Relaxed crystal structures

AgAsO2 (C2), relaxed in HSE06:
{"group": "C2", "cell": {"a": 9.54, "b": 4.539, "c": 6.886, "beta": 112.21}, "sites": [["Ag", "4c", 0.1155, 0, 0.3274], ["As", "4c", 0.1665, 0.9345, 0.8334], ["O", "4c", 0.2136, 0.5572, 0.9075], ["O", "4c", 0.2298, 0.4876, 0.3162]]}

AgAsO2 (Pbca), relaxed in HSE06:
{"group": "Pbca", "cell": {"a": 6.394, "b": 4.951, "c": 19.181}, "sites": [["Ag", "8c", 0.5966, 0.7331, 0.0373], ["As", "8c", 0.4171, 0.2592, 0.15], ["O", "8c", 0.5488, 0.2081, 0.0732], ["O", "8c", 0.3325, 0.6007, 0.1294]]}
